Relaxed crystal structures

MgTiNi (P4/nmm), relaxed in r2SCAN:
{"group": "P4/nmm", "origin": 2, "cell": {"a": 3.014, "c": 10.346}, "sites": [["Mg", "2c", 0.25, 0.25, 0.1187], ["Ti", "2c", 0.25, 0.25, 0.4127], ["Ni", "2c", 0.25, 0.25, 0.7177]]}

Y3P2S (Immm), relaxed in r2SCAN:
{"group": "Immm", "cell": {"a": 3.985, "b": 5.624, "c": 11.953}, "sites": [["Y", "2a", 0, 0, 0], ["Y", "4i", 0, 0, 0.329], ["S", "2d", 0.5, 0, 0.5], ["P", "4j", 0.5, 0, 0.1656]]}

La5Tl2Bi2 (Cmce), relaxed in r2SCAN:
{"group": "Cmce", "cell": {"a": 16.538, "b": 8.693, "c": 8.702}, "sites": [["La", "4a", 0, 0, 0], ["La", "16g", 0.1353, 0.1718, 0.3323], ["Tl", "8f", 0, 0.1272, 0.6268], ["Bi", "8d", 0.2037, 0, 0]]}
